Relaxed crystal structures

Ni3IrSi4 (P21/m), relaxed in r2SCAN:
{"group": "P2_1/m", "cell": {"a": 5.198, "b": 3.36, "c": 11.522, "beta": 90.01}, "sites": [["Ir", "2e", 0.0046, 0.25, 0.1585], ["Ni", "2e", 0.0043, 0.25, 0.6478], ["Ni", "2e", 0.5063, 0.25, 0.1], ["Ni", "2e", 0.5067, 0.25, 0.5925], ["Si", "2e", 0.1869, 0.25, 0.9623], ["Si", "2e", 0.1788, 0.25, 0.4614], ["Si", "2e", 0.6763, 0.25, 0.2991], ["Si", "2e", 0.6755, 0.25, 0.7828]]}

CoNi3Ge4 (P21/m), relaxed in r2SCAN:
{"group": "P2_1/m", "cell": {"a": 5.296, "b": 3.392, "c": 11.719, "beta": 90.1}, "sites": [["Co", "2e", 0.0029, 0.25, 0.1538], ["Ni", "2e", 0.0054, 0.25, 0.6529], ["Ni", "2e", 0.5044, 0.25, 0.0961], ["Ni", "2e", 0.5046, 0.25, 0.5977], ["Ge", "2e", 0.1824, 0.25, 0.9591], ["Ge", "2e", 0.191, 0.25, 0.4588], ["Ge", "2e", 0.6908, 0.25, 0.289], ["Ge", "2e", 0.6997, 0.25, 0.7944]]}

Ni3RhGe4 (P21/m), relaxed in r2SCAN:
{"group": "P2_1/m", "cell": {"a": 5.405, "b": 3.416, "c": 11.949, "beta": 90.02}, "sites": [["Rh", "2e", 0.0025, 0.25, 0.1574], ["Ni", "2e", 0.0021, 0.25, 0.6486], ["Ni", "2e", 0.5055, 0.25, 0.1], ["Ni", "2e", 0.5047, 0.25, 0.5933], ["Ge", "2e", 0.1973, 0.25, 0.9618], ["Ge", "2e", 0.1894, 0.25, 0.4602], ["Ge", "2e", 0.6879, 0.25, 0.2982], ["Ge", "2e", 0.6847, 0.25, 0.7853]]}

Ni3RhSi4 (P21/m), relaxed in r2SCAN:
{"group": "P2_1/m", "cell": {"a": 5.237, "b": 3.284, "c": 11.586, "beta": 90.01}, "sites": [["Rh", "2e", 0.0049, 0.25, 0.1585], ["Ni", "2e", 0.0039, 0.25, 0.6482], ["Ni", "2e", 0.5067, 0.25, 0.0983], ["Ni", "2e", 0.5061, 0.25, 0.5926], ["Si", "2e", 0.1872, 0.25, 0.9638], ["Si", "2e", 0.1795, 0.25, 0.4626], ["Si", "2e", 0.6781, 0.25, 0.2954], ["Si", "2e", 0.6753, 0.25, 0.7825]]}
